Relaxed structures: amorphous Si14S44Se42

A learned potential made each cell by melting and quenching, and DFT then relaxed it at 0 K.

A cell of the glass, with its volume free (44 S, 42 Se and 14 Si atoms), relaxed in r2SCAN+rVV10:
100
Lattice="14.4227 0 0 0 14.4227 0 0 0 14.4227" pbc="T T T"
Se 4.18 1.486 0.183
S 5.244 7.476 0.299
Se 0.486 2.443 0.842
S 10.52 3.635 0.779
S 7.39 2.589 0.928
Si 10.007 8.786 1.073
S 11.472 10.261 1.681
S 8.088 9.384 1.842
Se 8.206 12.929 1.787
S 1.64 9.151 1.917
Se 13.825 13.763 2.12
S 10.267 7.026 2.235
Se 3.337 10.518 2.297
Se 9.331 0.424 2.549
Se 14 6.663 2.83
S 0.669 3.275 2.865
S 1.098 12.715 3.072
S 6.422 12.887 3.054
Se 13.281 4.451 3.25
S 4.827 9.182 3.279
Si 8.758 8.061 3.355
Se 2.634 14.222 3.547
S 12.707 0.579 3.601
Se 8.382 3.527 3.938
Se 6.828 1.742 4.142
Se 10.821 14.07 4.232
S 7.298 6.865 4.319
S 2.462 6.012 4.672
Se 7.104 11.493 4.695
Se 4.798 2.706 4.805
Si 0.57 6.995 4.864
S 9.692 8.9 5.1
S 0.829 9.092 5.221
Se 5.16 10.287 5.164
S 13.226 9.558 5.412
Si 8.708 7.204 5.912
Se 2.443 14.031 5.935
Si 8.78 3.936 6.132
S 10.135 5.599 6.137
S 0.706 2.881 6.218
Se 13.805 13.079 6.172
S 13.83 6.184 6.445
Se 4.637 14.279 6.636
Se 12.944 2.6 6.717
Se 2.965 5.537 6.804
S 4.706 2.041 6.914
Se 9.63 1.964 6.92
S 6.978 4.45 7.147
Si 0.825 4.782 7.174
Si 13.181 10.287 7.44
Se 11.867 13.553 7.385
Se 11.114 11.293 7.634
S 0.308 11.743 7.708
S 7.866 7.822 7.754
Se 7.439 12.104 8.002
Se 4.543 8.165 8.187
Se 5.205 11.656 8.404
Si 7.525 5.895 8.631
S 13.341 8.624 8.758
Se 8.325 1.774 8.918
Si 13.685 2.561 8.879
S 0.491 0.845 9.235
S 2.492 7.675 9.267
Se 0.366 4.508 9.385
S 5.376 9.668 9.474
S 9.359 14.36 9.682
Se 9.364 5.452 9.9
Se 5.608 5.927 9.892
S 7.961 12.98 10.053
S 12.118 2.19 10.267
Se 1.312 10.514 10.62
Si 13.416 0.545 10.707
S 6.216 3.892 10.731
Se 13.553 9.67 10.72
S 12.419 13.099 10.745
Se 4.199 1.193 10.925
S 2.981 13.725 10.85
S 2.512 8.657 10.986
S 4.172 12.216 11.405
Si 8.132 4.359 11.481
S 9.006 2.532 12.152
Se 3.293 2.484 12.614
S 14.215 0.527 12.701
Se 10.005 10.674 12.827
Si 12.953 13.254 12.8
S 13.199 4.245 12.961
S 5.814 8.605 13.118
S 8.071 5.445 13.32
Se 10.138 8.349 13.276
Se 13.803 11.306 13.634
Se 3.851 11.709 13.619
Se 5.926 10.707 13.833
Si 8.753 3.545 13.999
S 0.517 4.298 14.004
Se 11.618 5.249 14.109
S 11.274 13.464 14.136
S 6.295 1.147 14.31
Se 3.255 6.608 14.289
Se 1.816 8.463 14.261
Si 11.608 11.347 14.296

A cell of the glass, with its volume free (44 S, 42 Se and 14 Si atoms), relaxed in r2SCAN+rVV10:
100
Lattice="14.3709 0 0 0 14.3709 0 0 0 14.3709" pbc="T T T"
S 1.682 8.609 0.398
Si 12.275 10.876 0.463
Se 8.263 3.926 0.635
S 12.399 8.77 0.638
S 4.968 11.123 0.577
Se 10.498 4.657 0.855
Se 4.595 2.234 0.997
Si 1.776 6.591 1.107
Se 14.08 5.622 1.171
Se 14.307 11.503 1.314
Se 5.462 13.203 1.318
S 8.047 1.888 1.355
Si 14.33 9.238 1.465
S 10.72 11.922 1.523
S 7.607 12.741 1.691
Si 1.847 0.664 1.876
S 2.615 2.647 1.962
Se 7.507 9.471 2.088
S 5.233 9.867 2.09
Se 14.024 0.966 2.468
Se 7.444 7.204 2.452
S 10.672 5.627 2.83
S 2.929 6.497 2.891
Se 5.932 4.263 3.128
S 2.424 13.683 3.441
Se 14.06 8.337 3.539
Se 7.668 1.975 3.597
S 7.974 12.874 3.714
S 9.071 0.196 3.966
Se 12.091 4.377 3.978
Si 1.744 7.677 4.241
Si 0.646 0.101 4.313
S 8.042 7.503 4.659
Se 4.746 4.159 5.039
S 2.574 9.474 4.958
Se 4.963 0.454 5.198
S 5.689 10.747 5.264
S 13.957 13.004 5.437
S 11.018 3.205 5.494
S 7.936 5.732 5.602
Se 4.666 8.844 5.561
S 0.906 1.592 5.818
Se 1.47 5.998 5.778
S 12.013 7.63 6.11
S 10.775 11.975 6.512
Se 6.178 1.944 6.575
Se 5.978 5.605 6.617
S 3.978 13.504 6.66
Si 14.272 0.091 6.962
Se 5.512 11.959 7.106
Se 10.848 4.433 7.32
Se 9.162 9.104 7.455
S 0.904 7.119 7.63
Se 8.985 11.476 7.64
S 7.564 0.478 7.698
Si 13.165 6.774 7.683
Si 11.44 8.949 7.696
Se 12.316 11.06 7.847
Se 3.675 2.552 7.868
S 12.968 4.664 7.909
Se 12.435 0.875 8.054
S 3.539 4.542 8.305
Se 8.786 2.062 8.574
S 1.066 13.808 8.633
Se 3.295 9.804 8.986
S 12.327 7.882 9.331
Se 1.071 9.733 9.356
S 4.212 7.767 9.51
Si 14.06 0.714 9.65
S 4.611 1.669 9.931
S 0.728 2.55 9.999
Se 6.599 10.267 9.982
S 6.686 12.47 10.2
Se 6.933 4.288 10.65
S 8.122 2.48 10.676
Se 8.562 9.316 10.844
Se 4.713 3.402 11.117
S 3.576 12.986 11.167
S 9.966 14.081 11.224
Se 11.667 2.954 11.284
S 3.735 7.191 11.397
S 0.883 10.854 11.456
S 13.483 14.158 11.457
Si 13.914 3.317 11.59
S 14.301 5.4 11.782
S 5.501 13.019 11.789
Si 11.673 0.798 12.032
Se 2.837 11.031 12.186
Se 11.756 11.473 12.717
S 4.699 8.189 12.904
Se 8.701 13.59 13.014
Se 8.073 9.183 13.147
Se 6.715 7.292 13.308
Se 3.724 1.32 13.386
S 0.252 2.65 13.496
Si 0.664 4.721 13.685
S 2.69 5.345 14.006
Si 10.646 12.968 14.039
Se 11.69 0.624 14.286
Se 2.416 13.938 14.329

A cell of the glass, with its volume free (44 S, 42 Se and 14 Si atoms), relaxed in r2SCAN+rVV10:
100
Lattice="14.3959 0 0 0 14.3959 0 0 0 14.3959" pbc="T T T"
S 3.328 8.991 0.267
S 14.295 8.671 0.41
Se 9.787 13.188 0.556
S 3.112 7.068 0.787
S 11.516 6.532 1.147
Si 12.287 8.529 1.124
Se 12.663 3.318 1.365
S 0.233 4.386 1.364
S 0.522 11.992 1.642
Se 13.413 1.136 1.777
Se 4.916 6.366 1.916
S 8.224 12.582 2.047
S 7.576 1.5 2.059
Si 0.089 9.963 2.111
S 4.101 11.945 2.256
S 3.921 1.131 2.443
S 12.531 9.592 2.947
Si 2.127 11.65 3.005
S 8.755 10.936 3.119
S 0.866 4.618 3.249
Si 5.832 1.446 3.317
Se 8.618 5.565 3.431
S 1.722 9.594 3.439
Si 4.041 13.667 3.514
Se 14.285 6.657 3.644
S 8.802 1.791 3.71
S 6.001 8.88 3.846
S 4.607 7.277 3.861
Se 5.732 3.498 4.313
Si 7.989 3.632 4.515
Se 2.137 13.218 4.672
Se 5.958 14.016 4.687
S 10.071 6.474 4.885
Se 9.971 11.421 4.928
Se 12.009 3.526 4.981
S 13.735 11.407 5.381
S 6.123 9.216 5.838
Se 14.117 6.896 5.897
Si 10.453 4.761 6.085
Se 2.108 7.212 6.35
Se 12.415 12.973 6.425
S 8.639 3.713 6.529
S 7.091 7.571 6.618
Se 5.451 6.08 6.711
Se 8.468 11.992 6.659
Se 12.161 2.052 6.825
S 0.613 10.753 6.772
Se 8.534 14.32 7.005
Se 4.313 11.688 7.09
Se 5.003 1.971 7.303
S 11.215 5.389 7.98
Se 3.755 3.837 8.071
Se 13.869 13.729 8.083
Se 3.102 13.353 8.243
Si 12.518 3.719 8.337
Se 13.693 9.807 8.346
S 0.158 4.343 8.452
S 2.058 7.146 8.518
S 5.224 5.251 8.834
Se 9.904 0.309 8.869
Se 5.556 10.839 8.878
Se 4.802 0.354 9
Se 10.015 9.082 9.022
S 4.732 8.823 9.294
Se 2.508 9.1 9.418
Si 13.554 11.86 9.376
S 8.185 8.901 10.232
S 11.614 11.936 10.226
S 12.28 2.904 10.309
S 7.76 6.889 10.285
Si 14.306 3.575 10.43
Se 11.516 9.766 10.686
Se 8.545 0.508 10.773
S 0.765 12.198 10.79
Se 1.385 1.899 10.898
S 4.844 3.026 11.296
Se 8.451 3.927 11.505
S 2.297 5.365 11.458
Se 4.407 12.494 11.678
Se 7.997 12.814 11.705
Si 2.842 3.351 11.909
Si 8.876 6.125 11.935
Se 0.146 5.186 12.041
S 10.958 6.613 11.995
S 0.299 10.941 12.305
Se 4.305 8.908 12.612
Se 5.684 10.746 12.708
Se 12.959 13.924 12.846
S 9.566 12.077 13.057
Si 5.036 2.61 13.382
S 13.051 11.856 13.386
Se 3.855 13.926 13.416
Se 8.244 3.141 13.716
S 5.774 0.651 13.761
S 8.301 6.882 13.849
Si 10.377 7.344 13.926
S 3.038 3.001 14.017
Se 0.133 0.714 14.164
S 10.812 9.391 14.255
S 6.307 4.014 14.353

A cell of the glass, with its volume free (44 S, 42 Se and 14 Si atoms), relaxed in r2SCAN+rVV10:
100
Lattice="14.1692 0 0 0 14.1692 0 0 0 14.1692" pbc="T T T"
Se 2.837 11.961 0.075
S 11.618 5.834 0.528
Se 9.903 0.409 0.554
Si 2.221 3.892 0.695
Se 6.724 2.618 0.893
S 5.862 9.462 0.881
Se 12.652 11.649 1.114
S 1.107 5.669 1.156
Si 6.688 11.406 1.169
Si 4.967 3.978 1.397
Se 2.325 10.251 1.625
Se 8.897 11.392 1.685
Se 14.082 13.331 1.678
Se 7.889 6.077 2.21
Se 5.531 6.01 2.307
Si 4.488 10.178 2.357
Se 3.191 3.242 2.658
Se 11.378 5.423 2.739
S 13.13 10.058 2.746
S 11.454 9.003 2.794
S 5.422 12.058 2.76
Se 7.982 2.833 2.876
Se 11.278 3.123 2.853
S 8.109 0.608 3.399
Se 13.505 2.395 3.518
Se 12.97 0.173 3.586
S 2.53 8.178 3.749
S 4.418 8.919 4.106
Se 10.26 9.858 4.592
S 3.902 0.585 4.658
S 1.963 0.437 5.207
S 9.373 8.057 5.338
Se 1.21 8.999 5.38
S 1.447 11.19 5.361
Se 8.223 0.523 5.57
S 9.1 4.455 5.569
S 7.31 5.457 5.99
S 10.379 0.882 6.105
S 4.75 11.858 6.214
S 4.986 13.874 6.198
Se 0.358 5.977 6.379
Se 11.239 7.265 6.376
S 11.333 13.282 6.399
S 3.771 6.632 6.634
S 2.369 5.18 6.902
Se 10.589 5.058 7.052
Se 2.773 11.453 7.125
Se 1.985 1.609 7.173
Se 14.037 2.531 7.283
Se 5.595 2.972 7.589
S 13.335 9.845 7.633
S 6.652 4.946 7.805
S 5.699 8.676 7.982
Se 9.997 10.551 8.252
Se 13.474 6.191 8.416
Se 11.04 12.597 8.527
Si 4.101 7.4 8.615
S 7.811 10.965 8.61
Se 12.777 1.289 8.845
Se 9.08 2.907 8.799
S 12.644 8.585 8.933
S 8.377 0.818 9.201
Si 6.48 1.749 9.336
Se 2.323 8.502 9.523
Si 7.085 9.168 9.526
S 5.004 0.218 9.581
S 8.548 7.671 9.969
Se 1.219 13.178 10.044
S 4.358 5.9 10.118
Se 11.903 4.27 10.62
S 13.032 2.387 10.747
S 2.57 2.518 10.719
S 3.09 12.112 10.688
Se 13.371 9.672 10.8
Se 9.619 3.815 10.902
Si 4.438 1.549 11.146
Si 2.767 6.93 11.121
S 6.164 2.803 11.177
S 6.209 9.345 11.475
S 0.997 5.824 11.677
Si 7.661 7.849 11.917
S 0.539 13.986 11.979
S 9.668 12.048 12.112
Se 2.638 10.648 12.188
Se 11.698 12.972 12.204
Si 1.919 1.406 12.417
Se 12.449 8.459 12.598
Se 10.972 0.982 12.698
S 6.877 6.019 12.729
Se 3.934 0.601 13.144
Se 3.387 7.642 13.192
Si 1.292 6.814 13.542
S 9.022 8.33 13.495
S 6.727 12.648 13.595
S 3.955 4.206 13.679
S 10.004 4.934 13.831
Se 0.653 2.515 13.949
S 14.159 8.477 13.972
Si 8.836 12.695 13.983
Si 8.423 6.377 14.146

A cell of the glass, with its volume free (44 S, 42 Se and 14 Si atoms), relaxed in r2SCAN+rVV10:
100
Lattice="14.2067 0 0 0 14.2067 0 0 0 14.2067" pbc="T T T"
Si 11.348 12.827 0.01
Se 0.654 7.954 0.41
S 5.914 7.732 0.479
Se 7.854 6.664 0.57
S 13.756 9.766 0.935
Se 3.4 11.915 0.922
S 0.79 4.504 1.109
S 2.653 8.373 1.339
S 10.642 11.328 1.354
S 12.366 14.087 1.421
S 0.765 2.475 1.587
S 7.452 1.732 1.706
Se 4.193 3.145 1.746
Se 1.586 13.206 1.663
Se 7.627 13.74 1.919
S 9.213 2.605 2.304
Si 11.645 12.592 2.757
Si 2.463 2.205 2.871
S 6.834 10.868 3.155
Se 10.138 6.129 3.326
S 2.708 7.853 3.28
S 2.452 0.138 3.395
Se 5.614 3.378 3.634
S 12.955 8.05 3.833
S 13.244 11.811 3.909
Se 6.585 6.797 3.95
S 10.34 13.186 4.337
Se 9.536 2.378 4.45
Se 1.95 9.641 4.443
Se 8.513 10.056 4.385
Se 5.345 11.902 4.357
Se 13.391 4.455 4.457
Si 12.006 6.276 4.611
Se 6.058 14.141 4.789
Se 4.099 4.652 4.894
Si 8.49 5.936 4.9
Se 2.44 2.953 5.07
Si 7.288 8.414 5.394
Si 0.159 8.536 5.351
Si 11.835 12.164 5.485
Se 8.131 3.837 5.704
Se 2.27 12.675 6.2
S 1.117 6.905 6.366
Se 11.254 10.143 6.397
Si 13.771 5.444 6.474
Se 5.622 9.453 6.545
S 8.68 7.271 6.559
S 11.76 1.017 6.735
S 11.862 6.394 6.744
S 5.462 0.034 6.915
Se 13.545 9.958 6.988
S 12.622 13.338 7.085
Se 4.388 7.562 7.166
S 8.663 12.632 7.195
Se 1.78 0.273 7.61
S 2.767 11.129 7.868
S 0.118 4.105 8.043
Se 4.826 3.433 8.066
Si 7.238 13.94 8.077
S 11.657 1.873 8.542
S 6.286 5.05 8.485
Se 8.06 1.816 8.577
S 5.31 6.759 9.016
S 8.199 9.568 9.01
Si 8.462 11.679 9.091
S 0.991 13.276 9.294
S 2.774 12.261 9.532
S 0.03 5.424 9.629
S 11.709 8.598 9.646
Se 9.959 1.098 9.77
Se 4.968 1.911 9.876
Se 2.177 6.021 9.902
Se 2.125 8.426 9.948
S 6.83 12.811 9.866
S 10.456 5.415 10.298
Si 9.943 9.632 10.254
S 10.215 11.73 10.308
S 2.945 1.761 10.813
Si 11.037 7.287 11.175
S 13.106 3.212 11.516
Se 5.301 9.167 11.578
Si 11.609 4.668 11.924
Se 4.802 4.951 11.874
S 9.545 8.545 12.049
Se 2.896 9.189 11.97
S 12.387 6.544 12.638
S 12.544 11.994 12.645
S 3.327 1.924 12.82
Se 6.643 3.847 12.846
S 8.035 5.557 12.87
Se 3.931 12.624 12.956
Se 4.99 0.489 13.161
Se 12.228 1.955 13.189
Se 9.712 14.05 13.159
Se 10.355 3.454 13.384
S 1.52 4.82 13.447
Se 3.549 5.842 13.608
S 6.001 9.486 13.622
Se 0.18 11.359 13.726
Se 7.765 12.945 13.904

A cell of the glass, with its volume free (44 S, 42 Se and 14 Si atoms), relaxed in r2SCAN+rVV10:
100
Lattice="14.2767 0 0 0 14.2767 0 0 0 14.2767" pbc="T T T"
Se 0.717 0.63 0.21
S 12.833 0.337 0.302
S 6.122 5.116 0.486
S 3.189 10.196 0.468
Se 10.635 3.09 0.735
S 9.032 6.979 1.034
S 1.208 10.148 1.051
Se 4.115 12.083 1.157
Si 5.216 6.91 1.254
S 3.074 6.734 1.474
Se 8.01 10.439 1.472
S 2.918 4.676 1.593
Se 11.993 4.677 1.809
Se 7.534 13.827 1.751
S 12.583 9.336 2.341
Si 8.086 8.346 2.361
Se 11.601 11.323 2.494
Se 4.365 1.336 2.567
S 7.776 2.878 2.799
Si 6.57 1.121 3.123
S 9.267 13.633 3.129
Se 0.401 2.671 3.153
Se 6.084 7.668 3.221
Si 9.494 10.667 3.202
Se 4.853 11.682 3.342
S 12.735 3.593 3.579
Se 2.201 4.117 3.648
Se 14.147 6.799 3.989
S 9.396 8.69 4.022
Si 13.533 8.993 4.216
S 8.764 3.192 4.589
S 8.821 12.181 4.555
S 3.418 12.771 4.642
Si 4.289 0.465 4.669
Se 1.345 9.834 4.728
S 8.356 5.113 5.077
S 6.385 0.508 5.152
Se 3.571 6.824 5.27
Si 1.47 7.656 5.413
S 11.212 0.674 5.496
S 13.971 12.589 5.497
S 6.408 5.221 5.772
S 12.194 9.439 5.831
Se 2.972 1.705 6.067
Se 5.609 9.95 6.508
Si 12.598 13.755 6.597
Si 13.158 11.082 6.796
Se 0.283 5.151 7.018
Se 7.849 9.573 7.001
Se 4.3 8.098 7.188
Si 11.334 1.692 7.371
S 10.641 3.69 7.378
S 0.694 7.351 7.391
S 11.616 12.215 7.722
Se 2.614 12.622 7.693
Si 6.563 4.692 7.826
Se 3.652 0.378 7.949
Se 13.472 1.149 7.906
S 7.253 2.691 8.084
Se 4.334 4.66 8.421
Se 0.4 10.382 8.409
S 9.99 0.819 8.806
Si 9.261 2.796 8.78
Se 1.05 4.178 8.937
S 7.713 6.139 8.888
S 0.835 12.415 9.125
Se 7.8 10.069 9.382
S 12.223 5.652 9.581
Se 4.623 11.196 9.933
S 9.684 9.026 10.032
S 13.305 4.118 10.129
Se 4.957 8.963 10.434
S 4.664 5.453 10.481
S 1.936 7.106 10.577
Si 7.843 5.146 10.786
Se 9.525 3.629 10.876
Se 12.483 7.414 11.031
S 7.328 0.605 11.091
S 1.422 1.243 11.129
S 3.377 1.822 11.101
S 2.745 8.813 11.185
S 6.025 4.159 11.309
Se 12.25 11.422 11.322
S 8.417 13.242 11.356
Se 10.248 10.215 11.794
Se 4.961 12.346 11.989
S 8.543 6.585 12.197
Se 13.959 10.145 12.211
Se 1.887 5.609 12.294
Se 1.268 13.769 12.471
Se 7.101 11.829 12.609
S 12.608 6.335 12.927
Se 7.362 1.788 12.998
Se 3.828 2.578 13.161
Se 11.919 1.999 13.407
Se 0.38 6.714 13.683
S 5.403 1.167 13.793
Si 7.39 6.652 13.97
S 5.908 8.211 13.96
S 0.118 11.341 14.126
